Relaxed structures: P-4m2 AlInP2(100) [zincblende (110)] on C2/m Ga2O3(100)

3 cells of AlInP2(100) on 4 of Ga2O3(100), with [001] along [001]; the film is strained by +2.1% and +1.3% in the plane and −1.1% along its normal. The learned potential PET-MAD placed the film on the substrate, for up to three pairs of terminations. DFT then relaxed up to 6 Å on each side of the interface, with the rest of the substrate held and the rest of the film rigid, and the same atoms of each slab alone.

The interface (15 Al, 64 Ga, 15 In, 96 O and 30 P atoms), relaxed in r2SCAN+rVV10:
220
Lattice="0 5.807 0 -12.1587 0 0 0 0 56" pbc="T T F"
O -10.641 1.219 7.077
O -7.601 1.219 7.077
O -4.562 1.219 7.077
O -1.522 1.219 7.077
O -10.639 4.522 7.096
O -7.599 4.522 7.096
O -4.56 4.522 7.096
O -1.52 4.522 7.096
Ga -9.121 5.777 7.354
Ga -6.081 5.777 7.354
Ga -3.042 5.777 7.354
Ga -0.002 5.777 7.354
Ga -10.639 2.866 7.955
Ga -7.6 2.866 7.955
Ga -4.56 2.866 7.955
Ga -1.52 2.866 7.955
O -9.12 2.854 9.017
O -6.08 2.854 9.017
O -3.04 2.854 9.017
O 0 2.854 9.017
O -9.119 5.8 9.245
O -6.079 5.8 9.245
O -3.04 5.8 9.245
O 0 5.8 9.245
Ga -10.639 5.769 10.26
Ga -7.599 5.769 10.26
Ga -4.559 5.769 10.26
Ga -1.52 5.769 10.26
Ga -9.121 2.958 10.966
Ga -6.081 2.958 10.966
Ga -3.042 2.958 10.966
Ga -0.002 2.958 10.966
O -10.641 4.153 11.101
O -7.601 4.153 11.101
O -4.561 4.153 11.101
O -1.522 4.153 11.101
O -10.64 1.573 11.17
O -7.6 1.573 11.17
O -4.561 1.573 11.17
O -1.521 1.573 11.17
O -9.119 2.749 12.989
O -6.079 2.749 12.989
O -3.04 2.749 12.989
O 0 2.749 12.989
O -9.119 0.141 13.077
O -6.079 0.141 13.077
O -3.04 0.141 13.077
O 0 0.141 13.077
Ga -10.639 1.353 13.157
Ga -7.599 1.353 13.157
Ga -4.559 1.353 13.157
Ga -1.52 1.353 13.157
Ga -9.119 4.341 13.965
Ga -6.079 4.341 13.965
Ga -3.04 4.341 13.965
Ga 0 4.341 13.965
O -10.639 4.299 15.004
O -7.599 4.299 15.004
O -4.559 4.299 15.004
O -1.52 4.299 15.004
O -10.639 1.485 15.088
O -7.599 1.485 15.088
O -4.559 1.485 15.088
O -1.52 1.485 15.088
Ga -9.119 1.442 16.126
Ga -6.079 1.442 16.126
Ga -3.04 1.442 16.126
Ga 0 1.442 16.126
Ga -10.639 4.431 16.934
Ga -7.599 4.431 16.934
Ga -4.559 4.431 16.934
Ga -1.52 4.431 16.934
O -9.119 5.643 17.014
O -6.079 5.643 17.014
O -3.04 5.643 17.014
O 0 5.643 17.014
O -9.119 3.035 17.102
O -6.079 3.035 17.102
O -3.04 3.035 17.102
O 0 3.035 17.102
O -10.639 4.206 18.931
O -7.599 4.206 18.931
O -4.559 4.206 18.931
O -1.52 4.206 18.931
O -10.639 1.599 19.019
O -7.599 1.599 19.019
O -4.559 1.599 19.019
O -1.52 1.599 19.019
Ga -9.119 2.811 19.099
Ga -6.079 2.811 19.099
Ga -3.04 2.811 19.099
Ga 0 2.811 19.099
Ga -10.639 5.799 19.906
Ga -7.599 5.799 19.906
Ga -4.559 5.799 19.906
Ga -1.52 5.799 19.906
O -9.119 5.756 20.945
O -6.079 5.756 20.945
O -3.04 5.756 20.945
O 0 5.756 20.945
O -9.119 2.943 21.029
O -6.079 2.943 21.029
O -3.04 2.943 21.029
O 0 2.943 21.029
Ga -10.639 2.9 22.068
Ga -7.599 2.9 22.068
Ga -4.559 2.9 22.068
Ga -1.52 2.9 22.068
Ga -9.119 0.081 22.875
Ga -6.079 0.081 22.875
Ga -3.04 0.081 22.875
Ga 0 0.081 22.875
O -10.639 1.293 22.955
O -7.599 1.293 22.955
O -4.559 1.293 22.955
O -1.52 1.293 22.955
O -10.639 4.492 23.044
O -7.599 4.492 23.044
O -4.559 4.492 23.044
O -1.52 4.492 23.044
O -6.091 5.643 24.831
O -2.976 5.665 24.844
O -6.088 3.04 24.887
O -2.966 3.041 24.907
O -12.147 5.691 24.943
O -9.176 5.683 24.872
O -9.189 3.052 24.964
Ga -7.619 4.229 24.984
Ga -4.537 4.212 24.974
O -12.148 3.063 25.124
Ga -10.645 4.299 25.091
Ga -1.513 4.287 25.071
Ga -6.103 1.43 25.772
Ga -2.941 1.446 25.808
Ga -9.171 1.454 25.875
Ga -12.143 1.444 26.017
O -4.516 1.45 26.694
O -7.622 1.472 26.808
O -7.642 4.418 26.843
O -4.503 4.411 26.823
O -1.528 1.358 27.032
O -1.577 4.412 27.037
O -10.613 1.381 27.077
O -10.62 4.443 27.099
Ga -6.067 4.437 27.778
Ga -3.133 4.332 28.025
Ga -9.023 4.374 28.027
Ga -0.044 4.396 28.044
O -6.05 0.269 28.508
Ga -4.643 1.525 28.567
O -6.012 2.878 28.693
Ga -7.429 1.556 28.761
O -3.156 2.67 28.803
O -8.946 2.746 28.883
O -0.01 2.775 28.927
Ga -1.544 1.645 29.02
Ga -10.557 1.792 29.008
O -3.592 5.644 29.258
O -8.591 5.657 29.271
O -0.29 5.685 29.324
Al -4.061 0.025 31.02
P -6.237 1.139 31.102
Al -8.299 5.771 31.061
Al -0.175 5.77 31.146
P -10.338 1.159 31.223
P -2.073 1.278 31.287
P -4.214 4.405 32.943
In -6.218 2.816 32.952
P -8.245 4.352 32.968
P -0.129 4.376 33.047
In -10.28 2.874 33.068
In -2.175 2.942 33.131
P -10.256 1.224 34.991
P -2.181 1.227 35
P -6.221 1.254 34.977
Al -8.226 5.729 34.957
Al -4.216 5.74 34.958
Al -0.136 5.764 34.992
In -10.272 2.842 36.956
In -6.219 2.842 36.956
In -2.166 2.842 36.956
P -8.246 4.398 36.956
P -4.193 4.398 36.956
P -0.14 4.398 36.956
P -10.272 1.243 38.934
P -6.219 1.243 38.934
P -2.166 1.243 38.934
Al -8.245 5.742 38.934
Al -4.193 5.742 38.934
Al -0.14 5.742 38.934
In -10.272 2.842 40.912
In -6.219 2.842 40.912
In -2.166 2.842 40.912
P -8.246 4.398 40.912
P -4.193 4.398 40.912
P -0.14 4.398 40.912
P -10.272 1.243 42.89
P -6.219 1.243 42.89
P -2.166 1.243 42.89
Al -8.245 5.742 42.89
Al -4.193 5.742 42.89
Al -0.14 5.742 42.89
In -10.269 2.857 44.838
In -6.216 2.857 44.838
In -2.163 2.857 44.838
P -8.244 4.433 44.881
P -4.191 4.433 44.881
P -0.138 4.433 44.881
P -10.272 1.262 46.867
P -6.219 1.262 46.867
P -2.166 1.262 46.867
Al -8.244 5.769 46.901
Al -4.191 5.769 46.901
Al -0.138 5.769 46.901
In -10.278 3.266 48.375
In -6.225 3.266 48.375
In -2.172 3.266 48.375
P -8.25 4.582 48.95
P -4.197 4.582 48.95
P -0.145 4.582 48.95

The strained slab of P-4m2 AlInP2(100) [zincblende (110)] alone (15 Al, 15 In and 30 P atoms), relaxed in r2SCAN+rVV10:
60
Lattice="0 5.807 0 -12.1587 0 0 0 0 32" pbc="T T F"
P -10.257 1.345 6.932
P -6.204 1.344 6.935
P -2.15 1.345 6.934
Al -8.233 0.325 7.59
Al -4.179 0.325 7.59
Al -0.126 0.325 7.59
In -10.252 2.849 9.011
In -6.199 2.848 9.012
In -2.147 2.849 9.012
P -8.227 4.393 9.165
P -4.175 4.394 9.164
P -0.122 4.393 9.164
P -10.259 1.281 11.069
P -6.206 1.28 11.07
P -2.152 1.28 11.069
Al -8.233 5.776 11.123
Al -4.18 5.776 11.123
Al -0.127 5.775 11.123
In -10.263 2.856 13.073
In -6.21 2.856 13.073
In -2.158 2.856 13.073
P -8.237 4.412 13.073
P -4.184 4.412 13.073
P -0.131 4.412 13.073
P -10.263 1.257 15.051
P -6.21 1.257 15.051
P -2.157 1.257 15.051
Al -8.237 5.756 15.051
Al -4.184 5.756 15.051
Al -0.131 5.756 15.051
In -10.263 2.856 17.029
In -6.21 2.856 17.029
In -2.158 2.856 17.029
P -8.237 4.412 17.029
P -4.184 4.412 17.029
P -0.131 4.412 17.029
P -10.263 1.257 19.008
P -6.21 1.257 19.008
P -2.157 1.257 19.008
Al -8.237 5.756 19.008
Al -4.184 5.756 19.008
Al -0.131 5.756 19.008
In -10.26 2.871 20.955
In -6.207 2.871 20.955
In -2.154 2.871 20.955
P -8.235 4.447 20.998
P -4.182 4.447 20.998
P -0.129 4.447 20.998
P -10.263 1.276 22.984
P -6.21 1.276 22.984
P -2.157 1.276 22.984
Al -8.235 5.783 23.018
Al -4.182 5.783 23.018
Al -0.129 5.783 23.018
In -10.269 3.28 24.492
In -6.216 3.28 24.492
In -2.163 3.28 24.492
P -8.242 4.596 25.068
P -4.189 4.596 25.068
P -0.136 4.596 25.068

The interface (15 Al, 64 Ga, 15 In, 96 O and 30 P atoms), relaxed in r2SCAN+rVV10:
220
Lattice="0 5.807 0 -12.1587 0 0 0 0 56" pbc="T T F"
O -10.641 1.219 6.923
O -7.601 1.219 6.923
O -4.562 1.219 6.923
O -1.522 1.219 6.923
O -10.639 4.522 6.942
O -7.599 4.522 6.942
O -4.56 4.522 6.942
O -1.52 4.522 6.942
Ga -9.121 5.777 7.2
Ga -6.081 5.777 7.2
Ga -3.042 5.777 7.2
Ga -0.002 5.777 7.2
Ga -10.639 2.866 7.801
Ga -7.6 2.866 7.801
Ga -4.56 2.866 7.801
Ga -1.52 2.866 7.801
O -9.12 2.854 8.863
O -6.08 2.854 8.863
O -3.04 2.854 8.863
O 0 2.854 8.863
O -9.119 5.8 9.091
O -6.079 5.8 9.091
O -3.04 5.8 9.091
O 0 5.8 9.091
Ga -10.639 5.769 10.106
Ga -7.599 5.769 10.106
Ga -4.559 5.769 10.106
Ga -1.52 5.769 10.106
Ga -9.121 2.958 10.812
Ga -6.081 2.958 10.812
Ga -3.042 2.958 10.812
Ga -0.002 2.958 10.812
O -10.641 4.153 10.947
O -7.601 4.153 10.947
O -4.561 4.153 10.947
O -1.522 4.153 10.947
O -10.64 1.573 11.016
O -7.6 1.573 11.016
O -4.561 1.573 11.016
O -1.521 1.573 11.016
O -9.119 2.749 12.835
O -6.079 2.749 12.835
O -3.04 2.749 12.835
O 0 2.749 12.835
O -9.119 0.141 12.923
O -6.079 0.141 12.923
O -3.04 0.141 12.923
O 0 0.141 12.923
Ga -10.639 1.353 13.003
Ga -7.599 1.353 13.003
Ga -4.559 1.353 13.003
Ga -1.52 1.353 13.003
Ga -9.119 4.341 13.811
Ga -6.079 4.341 13.811
Ga -3.04 4.341 13.811
Ga 0 4.341 13.811
O -10.639 4.299 14.85
O -7.599 4.299 14.85
O -4.559 4.299 14.85
O -1.52 4.299 14.85
O -10.639 1.485 14.933
O -7.599 1.485 14.933
O -4.559 1.485 14.933
O -1.52 1.485 14.933
Ga -9.119 1.442 15.972
Ga -6.079 1.442 15.972
Ga -3.04 1.442 15.972
Ga 0 1.442 15.972
Ga -10.639 4.431 16.78
Ga -7.599 4.431 16.78
Ga -4.559 4.431 16.78
Ga -1.52 4.431 16.78
O -9.119 3.035 16.948
O -6.079 3.035 16.948
O -3.04 3.035 16.948
O 0 3.035 16.948
O -9.119 5.643 16.86
O -6.079 5.643 16.86
O -3.04 5.643 16.86
O 0 5.643 16.86
O -10.639 4.206 18.777
O -7.599 4.206 18.777
O -4.559 4.206 18.777
O -1.52 4.206 18.777
O -10.639 1.599 18.865
O -7.599 1.599 18.865
O -4.559 1.599 18.865
O -1.52 1.599 18.865
Ga -9.119 2.811 18.945
Ga -6.079 2.811 18.945
Ga -3.04 2.811 18.945
Ga 0 2.811 18.945
Ga -10.639 5.799 19.752
Ga -7.599 5.799 19.752
Ga -4.559 5.799 19.752
Ga -1.52 5.799 19.752
O -9.119 5.756 20.791
O -6.079 5.756 20.791
O -3.04 5.756 20.791
O 0 5.756 20.791
O -9.119 2.943 20.875
O -6.079 2.943 20.875
O -3.04 2.943 20.875
O 0 2.943 20.875
Ga -10.639 2.9 21.914
Ga -7.599 2.9 21.914
Ga -4.559 2.9 21.914
Ga -1.52 2.9 21.914
Ga -9.119 0.081 22.721
Ga -6.079 0.081 22.721
Ga -3.04 0.081 22.721
Ga 0 0.081 22.721
O -10.639 1.293 22.801
O -7.599 1.293 22.801
O -4.559 1.293 22.801
O -1.52 1.293 22.801
O -10.639 4.492 22.889
O -7.599 4.492 22.889
O -4.559 4.492 22.889
O -1.52 4.492 22.889
O -9.122 3.059 24.717
O -9.122 5.644 24.678
O -6.031 5.663 24.711
O -0.049 5.666 24.716
O -6.032 3.047 24.762
O -0.048 3.046 24.773
Ga -10.661 4.239 24.841
Ga -7.58 4.236 24.838
O -3.038 5.687 24.782
O -3.038 3.047 24.88
Ga -4.547 4.271 24.909
Ga -1.532 4.272 24.914
Ga -9.125 1.45 25.574
Ga -6.009 1.452 25.666
Ga -0.07 1.453 25.682
Ga -3.04 1.457 25.827
O -10.652 1.444 26.591
O -7.587 1.441 26.571
O -10.667 4.367 26.723
O -7.572 4.364 26.717
O -4.578 1.469 26.852
O -1.507 1.47 26.863
O -4.571 4.349 26.873
O -1.509 4.349 26.884
Ga -9.118 4.314 27.698
Ga -6.132 4.35 27.85
Ga -3.044 4.334 27.904
Ga -12.104 4.359 27.86
Ga -10.562 1.399 28.48
Ga -7.667 1.393 28.451
O -9.109 2.696 28.543
O -9.114 0.11 28.578
O -12.045 0.176 28.743
O -6.196 0.167 28.731
O -3.05 0.128 28.844
Ga -4.618 1.312 28.843
Ga -1.481 1.295 28.852
O -6.336 2.838 28.916
O -11.887 2.858 28.939
O -3.059 2.827 29.005
P -9.162 1.587 31.166
In -11.238 2.986 31.203
In -7.065 2.961 31.204
P -5.004 1.562 31.251
P -1.129 1.571 31.251
In -3.07 3.09 31.291
P -11.185 4.776 33.004
P -7.125 4.771 32.994
Al -5.093 0.219 33.148
Al -1.056 0.223 33.147
Al -9.156 0.287 33.081
P -3.073 4.776 33.122
In -11.163 3.161 35.018
In -7.147 3.164 35.016
P -9.154 1.581 35.085
P -5.124 1.593 35.086
P -1.029 1.594 35.087
In -3.076 3.109 35.067
Al -9.155 0.231 37.036
Al -5.102 0.231 37.036
Al -1.049 0.231 37.036
P -11.182 4.73 37.036
P -7.129 4.73 37.036
P -3.076 4.73 37.036
P -9.156 1.575 39.014
P -5.103 1.575 39.014
P -1.05 1.575 39.014
In -11.182 3.131 39.014
In -7.129 3.131 39.014
In -3.076 3.131 39.014
Al -9.155 0.231 40.992
Al -5.102 0.231 40.992
Al -1.049 0.231 40.992
P -11.182 4.73 40.993
P -7.129 4.73 40.993
P -3.076 4.73 40.993
P -9.156 1.575 42.971
P -5.103 1.575 42.971
P -1.05 1.575 42.971
In -11.182 3.131 42.971
In -7.129 3.131 42.971
In -3.076 3.131 42.971
Al -9.153 0.215 44.921
Al -5.1 0.215 44.921
Al -1.048 0.215 44.921
P -11.18 4.709 44.974
P -7.127 4.709 44.974
P -3.074 4.709 44.974
P -9.155 1.597 46.881
P -5.102 1.597 46.881
P -1.049 1.597 46.881
In -11.18 3.145 47.032
In -7.127 3.145 47.032
In -3.074 3.145 47.032
Al -9.157 5.666 48.457
Al -5.104 5.666 48.457
Al -1.052 5.666 48.457
P -11.184 4.642 49.111
P -7.132 4.642 49.111
P -3.079 4.642 49.111

The strained slab of P-4m2 AlInP2(100) [zincblende (110)] alone (15 Al, 15 In and 30 P atoms), relaxed in r2SCAN+rVV10:
60
Lattice="0 5.807 0 -12.1587 0 0 0 0 32" pbc="T T F"
P -9.167 1.411 6.928
P -5.115 1.411 6.928
P -1.061 1.411 6.928
In -11.193 2.736 7.492
In -7.141 2.736 7.492
In -3.088 2.735 7.492
Al -9.165 0.237 8.978
Al -5.112 0.237 8.979
Al -1.06 0.237 8.979
P -11.192 4.734 9.012
P -7.139 4.734 9.011
P -3.086 4.734 9.011
P -9.165 1.557 11.006
P -5.112 1.557 11.007
P -1.059 1.557 11.007
In -11.191 3.128 11.029
In -7.138 3.128 11.029
In -3.086 3.128 11.029
Al -9.165 0.239 12.993
Al -5.112 0.239 12.993
Al -1.059 0.239 12.993
P -11.191 4.738 12.993
P -7.139 4.738 12.993
P -3.086 4.738 12.993
P -9.165 1.583 14.971
P -5.112 1.583 14.971
P -1.06 1.583 14.971
In -11.192 3.139 14.971
In -7.139 3.139 14.971
In -3.086 3.139 14.971
Al -9.165 0.239 16.95
Al -5.112 0.239 16.95
Al -1.059 0.239 16.95
P -11.191 4.738 16.95
P -7.139 4.738 16.95
P -3.086 4.738 16.95
P -9.165 1.583 18.928
P -5.112 1.583 18.928
P -1.06 1.583 18.928
In -11.192 3.139 18.928
In -7.139 3.139 18.928
In -3.086 3.139 18.928
Al -9.163 0.223 20.878
Al -5.11 0.223 20.878
Al -1.057 0.223 20.878
P -11.19 4.717 20.932
P -7.137 4.717 20.932
P -3.084 4.717 20.932
P -9.165 1.605 22.838
P -5.112 1.605 22.838
P -1.059 1.605 22.838
In -11.189 3.153 22.989
In -7.137 3.153 22.989
In -3.084 3.153 22.989
Al -9.167 5.674 24.415
Al -5.114 5.674 24.415
Al -1.061 5.674 24.415
P -11.194 4.649 25.068
P -7.141 4.649 25.068
P -3.088 4.649 25.068
